Relaxed structures from a DFT study of interstitial H in amorphous In-Zn oxide (In:Zn = 1:2)

They can include metastable forms and reference structures, such as a clean host or a free molecule. Learned potentials proposed many of the starting structures, and made any amorphous part.

A periodic cell (HIn24O84Zn48, charge -1), relaxed in r2SCAN:
157
Lattice="12.6061 0 0 0 12.6061 0 0 0 12.6061" pbc="T T T"
O 4.806 4.532 0.067
Zn 4.909 8.207 0.255
O 12.561 8.377 0.296
Zn 1.199 11.721 0.32
Zn 4.204 12.514 0.274
In 8.065 9.99 0.397
O 10.206 10.294 0.514
O 9.554 5.034 0.569
Zn 11.729 6.657 0.582
O 12.521 4.93 0.877
In 11.895 1.493 0.953
Zn 8.105 3.797 0.955
O 4.234 1.773 1.136
O 6.118 9.492 1.086
Zn 2.516 2.707 1.211
In 8.636 6.765 1.506
Zn 8.733 0.641 1.554
O 1.242 1.264 1.679
O 1.886 7.13 1.742
O 7.493 2.175 1.806
O 7.17 5.343 1.885
O 0.767 10.674 1.857
Zn 11.352 10.942 2.023
O 7.862 11.484 1.961
O 10.663 0.159 2.147
O 10.686 2.75 2.113
In 5.066 5.033 2.067
Zn 1.421 5.278 2.105
O 4.82 7.164 2.06
Zn 0.721 8.72 2.08
O 4.114 11.874 2.129
Zn 5.904 11.162 2.236
O 2.954 4.201 2.44
O 10.643 6.74 2.358
In 11.031 4.667 2.544
O 8.211 8.362 2.823
Zn 2.491 11.108 2.8
Zn 4.408 1.09 2.951
Zn 3.185 7.521 3.121
In 6.19 8.328 3.171
Zn 8.713 10.251 3.326
Zn 1.321 1.071 3.62
Zn 10.719 1.48 3.638
O 3.013 9.403 3.65
O 10.701 9.943 3.573
O 0.214 4.876 3.675
Zn 11.003 8.016 3.75
In 6.937 2.448 3.812
O 5.313 3.872 3.762
O 0.391 8.202 3.98
O 6.006 10.28 3.965
O 5.746 0.783 4.32
O 3.071 1.766 4.266
O 8.963 1.68 4.428
O 1.484 11.798 4.421
O 12.38 1.713 4.604
In 3.306 3.942 4.64
O 2.819 6.18 4.565
Zn 0.856 6.448 4.706
O 10.332 4.438 4.904
O 5.356 7.828 5.065
In 1.403 9.724 5.088
Zn 4.385 9.682 5.101
O 8.692 10.794 5.178
Zn 6.277 11.702 5.295
Zn 9.079 0.106 5.491
In 12.363 3.695 5.471
O 7.26 3.312 5.701
O 10.563 7.862 5.674
Zn 9.237 3.129 5.836
Zn 9.692 6.058 5.813
In 10.59 10.095 5.773
Zn 0.138 12.542 5.881
In 3.676 0.69 5.976
O 1.759 3.609 6.141
O 4.412 11.375 6.133
In 3.81 6.875 6.299
O 10.834 12.564 6.325
O 0.166 5.823 6.419
O 7.887 6.469 6.424
O 2.816 8.831 6.37
O 12.552 10.309 6.439
O 4.32 4.649 6.472
In 6.381 5.034 6.5
O 7.454 12.552 6.647
Zn 6.711 8.06 6.69
O 1.783 0.47 6.929
O 6.468 9.861 7.118
Zn 11.618 7.184 7.229
Zn 8.114 10.748 7.201
O 4.808 1.68 7.448
In 6.959 1.803 7.358
O 11.931 2.773 7.471
O 5.524 6.8 7.623
O 9.067 2.451 7.661
Zn 1.225 2.164 7.771
O 10.228 5.815 7.792
O 9.867 10.199 7.803
Zn 10.593 1.152 7.893
In 1.479 5.058 7.874
Zn 4.845 10.483 7.915
O 2.708 6.713 8.182
Zn 2.093 8.644 8.209
O 6.509 3.819 8.257
In 4.412 3.555 8.502
Zn 10.986 4.156 8.531
Zn 8.602 6.562 8.463
O 0.016 8.14 8.577
In 12.088 10.261 8.65
H 12.283 12.032 8.62
Zn 2.16 12.104 8.603
O 2.363 3.45 8.839
O 8.012 8.237 9.15
O 4.071 9.057 9.11
O 1.622 10.31 9.211
O 4.112 11.779 9.213
O 7.124 1.315 9.52
O 12.582 4.957 9.451
In 4.584 7.112 9.456
O 1.45 1.038 9.573
Zn 9.105 9.699 9.557
Zn 5.196 0.646 9.747
In 7.921 3.394 9.696
O 10.594 0.652 9.823
O 4.534 5.121 10.015
Zn 12.585 6.871 10.04
O 9.917 3.756 10.175
O 7.953 5.65 10.196
O 4.471 2.334 10.388
O 10.891 9.931 10.398
Zn 12.447 0.847 10.45
Zn 2.556 2.219 10.517
In 3.242 10.299 10.618
Zn 7.566 7.589 10.875
O 8.269 10.907 11.034
Zn 7.582 0.158 11.059
Zn 10.109 2.108 11.109
Zn 9.655 5.433 11.245
Zn 6.137 5.251 11.323
O 1.625 6.143 11.252
O 11.08 6.76 11.288
O 5.721 7.237 11.336
In 0.323 4.345 11.483
Zn 3.249 4.964 11.491
In 10.317 11.699 11.465
O 11.97 2.49 11.692
O 7.211 3.517 11.718
O 5.797 0.328 11.834
O 2.732 11.875 11.88
O 2.141 3.39 11.995
Zn 10.836 8.741 11.958
O 3.269 8.813 12.061
O 9.146 0.804 12.193
O 12.193 12.431 12.151
In 5.526 2.445 12.267
Zn 1.805 7.661 12.433
O 8.679 8.033 12.404

A periodic cell (HIn24O84Zn48, charge -1), relaxed in HSE06:
157
Lattice="12.6061 0 0 0 12.6061 0 0 0 12.6061" pbc="T T T"
O 4.799 4.536 0.065
Zn 4.918 8.215 0.243
Zn 1.158 11.574 0.232
O 12.564 8.376 0.303
Zn 4.168 12.521 0.267
In 8.073 9.997 0.389
O 10.209 10.305 0.502
O 9.548 5.039 0.578
Zn 11.714 6.661 0.577
Zn 8.082 3.808 0.945
O 12.533 4.948 0.877
In 11.935 1.489 0.975
O 4.232 1.781 1.116
O 6.134 9.489 1.08
Zn 2.528 2.738 1.212
In 8.635 6.764 1.514
Zn 8.748 0.637 1.559
O 1.244 1.35 1.739
O 7.543 2.187 1.834
O 1.895 7.142 1.752
O 0.767 10.665 1.85
O 7.158 5.36 1.86
Zn 11.34 10.951 2.033
O 7.876 11.467 1.952
O 10.683 0.176 2.149
O 10.732 2.764 2.113
In 5.071 5.037 2.06
Zn 1.423 5.296 2.128
O 4.826 7.164 2.064
Zn 0.726 8.715 2.095
O 4.113 11.878 2.118
Zn 5.907 11.156 2.234
O 10.636 6.731 2.361
O 2.966 4.224 2.452
In 11.052 4.673 2.53
Zn 2.484 11.121 2.8
Zn 4.408 1.095 2.941
O 8.197 8.331 2.851
Zn 3.194 7.526 3.131
In 6.185 8.328 3.162
Zn 8.702 10.227 3.334
Zn 10.729 1.508 3.636
O 10.696 9.931 3.572
Zn 1.329 1.107 3.661
O 5.322 3.86 3.734
O 0.203 4.893 3.682
O 3.001 9.413 3.652
In 6.956 2.448 3.813
Zn 11.007 8.008 3.757
O 0.392 8.202 3.994
O 6.013 10.27 3.958
O 5.797 0.771 4.241
O 3.103 1.763 4.297
O 8.979 1.676 4.441
O 1.47 11.796 4.422
O 12.377 1.729 4.632
In 3.327 3.945 4.639
O 2.825 6.184 4.574
Zn 0.865 6.447 4.727
O 10.341 4.432 4.931
O 5.345 7.829 5.049
In 1.4 9.728 5.087
Zn 4.384 9.689 5.088
O 8.711 10.794 5.179
Zn 6.266 11.731 5.268
Zn 9.091 0.106 5.509
In 12.363 3.707 5.476
O 7.254 3.302 5.703
O 10.56 7.854 5.677
Zn 9.234 3.118 5.84
Zn 9.691 6.051 5.835
In 10.585 10.073 5.774
Zn 0.129 12.533 5.886
In 3.658 0.687 6.005
O 1.761 3.634 6.118
O 4.418 11.39 6.116
In 3.812 6.876 6.294
O 10.838 12.568 6.348
O 0.165 5.824 6.436
O 7.878 6.449 6.434
O 2.808 8.829 6.359
O 12.539 10.288 6.428
O 4.34 4.646 6.456
In 6.388 5.017 6.509
O 7.446 12.555 6.636
Zn 6.691 8.046 6.659
O 1.779 0.469 6.937
O 6.468 9.839 7.129
Zn 11.613 7.182 7.24
Zn 8.103 10.742 7.171
O 4.82 1.69 7.423
In 6.966 1.797 7.363
O 11.932 2.794 7.475
O 5.515 6.789 7.609
O 9.055 2.443 7.668
Zn 1.211 2.165 7.767
O 10.225 5.824 7.814
O 9.86 10.191 7.794
Zn 10.593 1.16 7.906
In 1.477 5.055 7.869
Zn 4.846 10.477 7.904
O 2.708 6.699 8.16
Zn 2.085 8.634 8.197
O 6.512 3.813 8.261
In 4.419 3.554 8.482
Zn 8.587 6.561 8.476
Zn 10.989 4.168 8.551
O 0.011 8.139 8.588
In 12.083 10.255 8.643
H 12.292 12.016 8.599
Zn 2.135 12.103 8.625
O 2.376 3.451 8.801
O 4.063 9.038 9.095
O 8.031 8.235 9.18
O 1.617 10.3 9.216
O 4.108 11.767 9.202
In 4.59 7.104 9.435
O 7.12 1.312 9.516
O 12.598 4.945 9.471
O 1.439 1.05 9.576
Zn 9.111 9.709 9.555
In 7.911 3.383 9.703
Zn 5.192 0.635 9.752
O 10.615 0.65 9.837
O 4.525 5.123 9.996
Zn 12.578 6.86 10.051
O 9.895 3.744 10.182
O 7.942 5.64 10.208
O 4.463 2.336 10.357
O 10.897 9.955 10.395
Zn 12.456 0.86 10.483
Zn 2.549 2.253 10.486
In 3.249 10.275 10.591
Zn 7.563 7.585 10.891
O 8.269 10.914 11.042
Zn 7.571 0.166 11.075
Zn 10.129 2.104 11.124
Zn 6.124 5.25 11.309
Zn 9.645 5.426 11.255
O 1.618 6.149 11.263
O 11.064 6.771 11.292
O 5.708 7.238 11.313
In 0.332 4.347 11.502
Zn 3.248 4.979 11.479
In 10.312 11.711 11.463
O 11.979 2.497 11.722
O 7.185 3.499 11.711
O 5.77 0.339 11.818
O 2.724 11.817 11.871
O 2.145 3.401 11.982
O 3.274 8.811 12.045
Zn 10.856 8.764 11.952
O 9.141 0.798 12.19
In 5.487 2.453 12.23
O 12.191 12.428 12.165
Zn 1.811 7.664 12.444
O 8.66 8.035 12.432

A periodic cell (HIn24O84Zn48, charge -1), relaxed in r2SCAN:
157
Lattice="12.6061 0 0 0 12.6061 0 0 0 12.6061" pbc="T T T"
O 4.781 4.533 0.065
Zn 5.029 8.172 0.21
Zn 4.074 12.535 0.262
In 8.108 9.94 0.424
O 10.281 10.253 0.468
O 9.545 5.027 0.571
Zn 11.714 6.866 0.776
Zn 8.094 3.795 0.94
O 12.471 5.062 0.891
In 11.976 1.407 0.997
O 4.203 1.78 1.123
O 6.111 9.518 1.064
Zn 2.525 2.792 1.216
Zn 8.753 0.652 1.532
In 8.599 6.748 1.53
O 1.863 7.234 1.641
O 1.261 1.441 1.785
O 7.511 2.17 1.819
O 0.703 10.473 1.815
O 7.143 5.321 1.888
O 7.87 11.494 1.921
O 4.804 7.197 2.048
Zn 0.431 8.547 2.047
O 10.707 2.71 2.072
In 5.05 5.061 2.063
Zn 1.399 5.349 2.084
Zn 11.336 10.906 2.057
O 4.065 11.883 2.125
O 10.663 0.123 2.159
Zn 5.875 11.181 2.174
O 2.953 4.301 2.428
In 11.017 4.627 2.53
O 10.479 6.636 2.543
Zn 2.389 11.094 2.686
O 8.177 8.419 2.789
Zn 4.382 1.088 2.939
Zn 3.142 7.59 3.078
In 6.165 8.365 3.172
Zn 8.653 10.29 3.354
Zn 10.698 1.496 3.618
O 3.005 9.455 3.628
O 10.655 9.931 3.604
Zn 1.328 1.137 3.667
O 0.221 4.888 3.663
In 6.931 2.476 3.82
O 5.299 3.877 3.751
Zn 10.961 7.999 3.785
O 6.033 10.341 3.933
O 0.359 8.193 4.037
O 5.712 0.828 4.348
O 3.08 1.805 4.274
O 1.345 11.79 4.335
O 8.966 1.7 4.458
O 2.835 6.236 4.546
O 12.343 1.729 4.629
In 3.306 3.991 4.63
Zn 0.87 6.445 4.717
O 10.335 4.432 4.921
Zn 4.367 9.744 5.047
In 1.367 9.76 5.049
O 5.354 7.91 5.091
O 8.691 10.856 5.205
Zn 6.313 11.745 5.271
In 12.357 3.723 5.467
Zn 9.127 0.156 5.551
O 7.253 3.336 5.722
O 10.541 7.885 5.728
Zn 9.674 6.062 5.785
In 10.572 10.095 5.76
Zn 0.125 12.602 5.817
Zn 9.229 3.157 5.86
In 3.753 0.755 5.961
O 1.764 3.626 6.123
O 4.43 11.412 6.102
In 3.812 6.928 6.304
O 2.762 8.868 6.333
O 0.173 5.81 6.42
O 7.881 6.495 6.429
O 10.867 12.58 6.422
O 4.323 4.686 6.475
In 6.379 5.068 6.535
O 12.529 10.349 6.502
Zn 6.707 8.091 6.741
O 7.461 12.602 6.658
O 1.808 0.48 6.867
Zn 11.612 7.137 7.231
O 6.507 9.898 7.173
Zn 8.126 10.818 7.222
In 6.974 1.845 7.393
O 4.825 1.702 7.492
O 11.955 2.8 7.475
Zn 1.251 2.18 7.708
O 9.08 2.495 7.704
O 5.501 6.847 7.665
O 10.237 5.783 7.765
O 9.895 10.235 7.821
Zn 4.84 10.517 7.848
Zn 10.634 1.245 7.917
In 1.479 5.07 7.885
Zn 2.042 8.671 8.149
O 2.689 6.735 8.176
O 6.528 3.853 8.293
Zn 8.63 6.551 8.443
In 4.424 3.606 8.515
Zn 2.217 12.141 8.533
Zn 11.011 4.169 8.556
O 0.04 8.081 8.581
In 11.985 10.123 8.568
O 2.369 3.449 8.805
O 3.953 9.105 8.958
O 8.046 8.235 9.115
O 1.436 10.428 9.163
O 4.109 11.804 9.175
O 1.451 1.029 9.516
O 7.137 1.332 9.545
O 12.594 4.959 9.491
In 4.523 7.186 9.512
Zn 9.056 9.728 9.581
Zn 5.19 0.69 9.72
In 7.974 3.422 9.722
O 10.796 0.556 9.776
O 4.504 5.163 10.013
Zn 0.072 6.86 10.098
O 9.986 3.737 10.219
O 8.074 5.638 10.177
O 10.89 9.97 10.342
O 4.441 2.357 10.378
Zn 2.517 2.275 10.473
In 3.291 10.311 10.545
Zn 12.585 0.85 10.597
Zn 7.65 7.549 10.845
H 0.763 9.461 10.766
O 8.274 10.911 11.05
Zn 7.529 0.146 11.094
Zn 10.196 2.06 11.081
Zn 6.121 5.24 11.312
Zn 9.744 5.471 11.287
O 1.628 6.16 11.288
O 5.813 7.196 11.286
O 11.196 6.846 11.405
Zn 3.234 4.982 11.496
In 10.315 11.712 11.452
In 0.278 4.376 11.552
O 12.016 2.453 11.749
O 7.177 3.538 11.71
O 3.513 8.605 11.719
O 0.635 9.234 11.706
O 5.721 0.322 11.817
O 2.672 11.691 11.92
O 2.114 3.411 11.98
Zn 11.099 8.808 11.97
O 9.149 0.809 12.14
O 12.216 12.357 12.181
In 5.493 2.448 12.252
Zn 1.937 7.74 12.362
O 8.624 7.991 12.432
Zn 1.001 11.065 12.604

A periodic cell (HIn24O84Zn48, charge -1), relaxed in HSE06:
157
Lattice="12.6061 0 0 0 12.6061 0 0 0 12.6061" pbc="T T T"
O 4.78 4.541 0.052
Zn 5.04 8.196 0.222
Zn 4.058 12.544 0.256
In 8.128 9.948 0.415
O 10.28 10.272 0.449
O 9.53 5.026 0.574
Zn 11.695 6.877 0.761
Zn 8.069 3.793 0.931
O 12.477 5.076 0.875
In 11.988 1.412 1.004
O 4.207 1.793 1.105
O 6.152 9.51 1.093
Zn 2.527 2.802 1.204
Zn 8.772 0.638 1.546
In 8.584 6.733 1.559
O 1.881 7.242 1.647
O 1.26 1.461 1.795
O 0.722 10.492 1.801
O 7.562 2.171 1.858
O 7.125 5.313 1.873
O 7.895 11.472 1.925
Zn 0.417 8.552 2.018
O 10.746 2.718 2.082
In 5.048 5.054 2.052
Zn 1.4 5.378 2.09
O 4.822 7.186 2.061
Zn 11.34 10.908 2.054
O 4.078 11.885 2.108
O 10.688 0.135 2.164
Zn 5.89 11.172 2.184
O 2.949 4.306 2.424
In 11.039 4.63 2.494
O 10.43 6.589 2.583
Zn 2.402 11.082 2.691
Zn 4.381 1.095 2.927
O 8.171 8.367 2.864
Zn 3.15 7.597 3.071
In 6.164 8.369 3.165
Zn 8.651 10.253 3.366
Zn 10.704 1.51 3.624
O 3.013 9.458 3.644
O 10.658 9.916 3.598
Zn 1.331 1.141 3.675
O 5.293 3.847 3.716
O 0.208 4.896 3.656
In 6.942 2.462 3.823
Zn 10.974 7.982 3.761
O 6.045 10.334 3.943
O 0.371 8.197 4.033
O 5.732 0.819 4.305
O 3.094 1.79 4.287
O 1.353 11.778 4.348
O 8.98 1.667 4.482
O 2.834 6.229 4.539
O 12.351 1.732 4.641
In 3.316 3.982 4.615
Zn 0.868 6.443 4.718
O 10.345 4.408 4.969
Zn 4.375 9.749 5.05
In 1.37 9.75 5.047
O 5.344 7.906 5.071
O 8.723 10.835 5.217
Zn 6.302 11.769 5.262
In 12.357 3.728 5.46
Zn 9.161 0.132 5.591
O 7.247 3.315 5.716
O 10.553 7.855 5.714
Zn 9.677 6.045 5.807
In 10.572 10.03 5.752
Zn 0.124 12.594 5.818
Zn 9.226 3.127 5.867
In 3.737 0.738 5.968
O 1.762 3.64 6.092
O 4.441 11.414 6.112
In 3.806 6.918 6.271
O 2.765 8.866 6.335
O 4.34 4.673 6.446
O 0.177 5.807 6.427
O 7.874 6.463 6.44
In 6.384 5.037 6.531
O 12.514 10.317 6.485
O 10.892 12.594 6.471
Zn 6.692 8.067 6.677
O 7.464 12.584 6.657
O 1.814 0.478 6.874
Zn 11.614 7.127 7.238
O 6.501 9.851 7.208
Zn 8.116 10.778 7.195
In 6.978 1.821 7.393
O 4.835 1.7 7.455
O 11.955 2.833 7.48
O 5.493 6.828 7.619
Zn 1.236 2.181 7.694
O 9.057 2.482 7.717
O 10.23 5.805 7.801
O 9.899 10.196 7.806
Zn 10.635 1.267 7.941
In 1.478 5.062 7.869
Zn 4.835 10.483 7.864
O 2.699 6.711 8.135
Zn 2.044 8.658 8.15
O 6.524 3.835 8.284
In 4.426 3.581 8.483
Zn 8.606 6.554 8.467
In 11.984 10.107 8.548
Zn 11.017 4.192 8.579
O 0.047 8.078 8.58
Zn 2.204 12.152 8.558
O 2.38 3.449 8.762
O 3.924 9.069 9.018
O 8.065 8.234 9.17
O 1.422 10.432 9.153
O 4.106 11.781 9.174
In 4.537 7.141 9.437
O 1.421 1.049 9.505
O 7.128 1.323 9.537
O 0.015 4.959 9.508
Zn 9.085 9.725 9.594
Zn 5.191 0.664 9.736
In 7.956 3.409 9.72
O 10.787 0.587 9.802
O 4.501 5.141 9.978
Zn 0.058 6.865 10.111
O 9.951 3.746 10.218
O 8.015 5.63 10.199
O 4.426 2.343 10.345
O 10.914 10.015 10.329
Zn 2.505 2.294 10.443
Zn 12.575 0.87 10.612
In 3.281 10.328 10.563
H 0.783 9.528 10.725
Zn 7.591 7.556 10.872
Zn 7.535 0.16 11.108
Zn 10.204 2.083 11.104
O 8.283 10.919 11.059
Zn 6.111 5.242 11.285
Zn 9.712 5.485 11.295
O 1.651 6.199 11.288
O 5.727 7.21 11.251
O 11.164 6.862 11.386
Zn 3.239 4.999 11.477
In 10.316 11.732 11.453
In 0.296 4.393 11.558
O 7.155 3.506 11.7
O 0.658 9.278 11.656
O 5.713 0.334 11.805
O 12.021 2.48 11.768
O 3.485 8.806 11.921
O 2.647 11.779 11.859
O 2.119 3.426 11.959
Zn 11.197 8.86 11.975
O 9.152 0.814 12.149
In 5.452 2.458 12.21
O 12.207 12.377 12.191
Zn 1.953 7.776 12.371
O 8.528 7.973 12.482
Zn 1.019 11.096 12.598

A periodic cell (In24O84Zn48), relaxed in r2SCAN:
156
Lattice="12.6061 0 0 0 12.6061 0 0 0 12.6061" pbc="T T T"
Zn 0.91 10.886 0.034
O 4.834 4.524 0.054
Zn 4.982 8.184 0.19
Zn 4.03 12.507 0.23
O 9.564 5.147 0.448
In 8.095 9.952 0.401
Zn 11.335 6.391 0.52
O 10.261 10.236 0.496
Zn 8.177 3.8 0.904
O 12.509 4.925 0.881
In 11.96 1.439 0.989
O 4.198 1.76 1.093
O 6.107 9.494 1.069
Zn 2.542 2.794 1.226
Zn 8.723 0.657 1.502
In 8.564 6.772 1.534
O 1.837 7.19 1.685
O 1.224 1.51 1.806
O 7.506 2.188 1.778
O 7.213 5.271 1.917
O 7.869 11.483 1.912
O 10.642 2.784 2.042
In 5.09 5.047 2.048
O 4.817 7.177 2.035
Zn 0.719 8.738 2.033
O 0.683 10.678 1.982
O 10.627 0.181 2.133
Zn 1.41 5.326 2.07
Zn 11.308 10.969 2.067
O 4.09 11.901 2.115
Zn 5.881 11.185 2.168
O 2.981 4.306 2.423
O 10.616 6.705 2.367
In 11.073 4.629 2.683
Zn 2.427 11.191 2.738
Zn 4.407 1.109 2.921
O 8.181 8.37 2.853
Zn 3.165 7.555 3.084
In 6.15 8.375 3.165
Zn 8.642 10.275 3.353
Zn 10.687 1.54 3.591
O 2.993 9.455 3.59
O 10.645 9.931 3.577
Zn 1.329 1.174 3.675
O 5.317 3.886 3.746
O 0.273 4.898 3.697
Zn 10.997 8.015 3.731
In 6.948 2.489 3.796
O 6.035 10.343 3.929
O 0.371 8.216 3.964
O 5.739 0.833 4.317
O 3.095 1.822 4.258
O 8.97 1.71 4.449
O 1.447 11.851 4.428
O 12.326 1.766 4.61
In 3.322 3.999 4.627
O 2.84 6.234 4.557
Zn 0.886 6.49 4.722
O 10.347 4.465 4.888
Zn 4.348 9.748 5.039
In 1.367 9.78 5.031
O 5.339 7.92 5.081
O 8.712 10.845 5.201
Zn 6.303 11.755 5.264
Zn 9.14 0.152 5.528
In 12.394 3.727 5.502
O 7.27 3.354 5.699
O 10.576 7.864 5.673
Zn 0.133 0.019 5.828
Zn 9.238 3.162 5.843
Zn 9.665 6.083 5.784
In 10.585 10.078 5.751
In 3.717 0.743 5.944
O 1.793 3.626 6.147
O 4.43 11.411 6.103
In 3.816 6.927 6.309
O 2.75 8.855 6.303
O 0.185 5.813 6.415
O 7.872 6.513 6.408
O 10.881 12.583 6.402
O 4.329 4.69 6.472
In 6.381 5.069 6.527
O 12.533 10.321 6.489
O 7.475 12.597 6.633
Zn 6.682 8.107 6.712
O 1.794 0.514 6.887
Zn 11.615 7.135 7.225
O 6.519 9.907 7.181
Zn 8.146 10.813 7.213
In 6.959 1.835 7.349
O 4.811 1.694 7.463
O 11.958 2.801 7.475
O 9.085 2.483 7.678
O 5.509 6.852 7.664
Zn 1.25 2.188 7.761
O 10.221 5.794 7.753
O 9.925 10.228 7.815
Zn 10.634 1.228 7.909
In 1.494 5.071 7.888
Zn 4.857 10.53 7.866
Zn 2.048 8.675 8.128
O 2.692 6.738 8.178
O 6.523 3.825 8.263
Zn 8.589 6.569 8.401
In 4.423 3.592 8.499
Zn 10.998 4.172 8.529
Zn 2.243 12.149 8.516
O 0.047 8.066 8.575
In 12.029 10.114 8.585
O 2.37 3.456 8.842
O 3.956 9.105 8.946
O 8.084 8.249 9.135
O 1.463 10.441 9.112
O 4.106 11.794 9.203
O 1.479 1.012 9.546
O 7.144 1.299 9.514
O 12.578 4.951 9.478
In 4.515 7.189 9.514
Zn 9.106 9.736 9.574
Zn 5.202 0.671 9.722
In 7.957 3.373 9.69
O 10.824 0.539 9.765
O 4.519 5.161 9.995
O 7.991 5.63 10.103
Zn 0.105 6.85 10.086
O 9.966 3.729 10.18
O 4.496 2.359 10.375
O 10.94 9.996 10.354
Zn 2.583 2.228 10.481
In 3.209 10.272 10.526
Zn 0.012 0.769 10.619
Zn 7.625 7.574 10.838
Zn 10.212 2.041 11.025
O 8.293 10.904 11.043
Zn 7.529 0.13 11.075
Zn 9.662 5.483 11.123
Zn 6.142 5.23 11.267
O 1.619 6.094 11.27
O 11.126 6.897 11.297
O 5.805 7.202 11.291
In 0.347 4.29 11.5
Zn 3.274 4.946 11.484
In 10.322 11.711 11.473
O 12.024 2.415 11.717
O 7.225 3.523 11.7
O 3.439 8.531 11.678
O 5.719 0.296 11.821
Zn 11.086 8.818 11.947
O 2.171 3.373 11.975
O 2.606 11.558 11.995
O 9.149 0.812 12.114
O 12.223 12.315 12.212
In 5.545 2.426 12.272
Zn 1.877 7.661 12.365
O 8.617 7.997 12.434
O 0.354 8.917 12.561
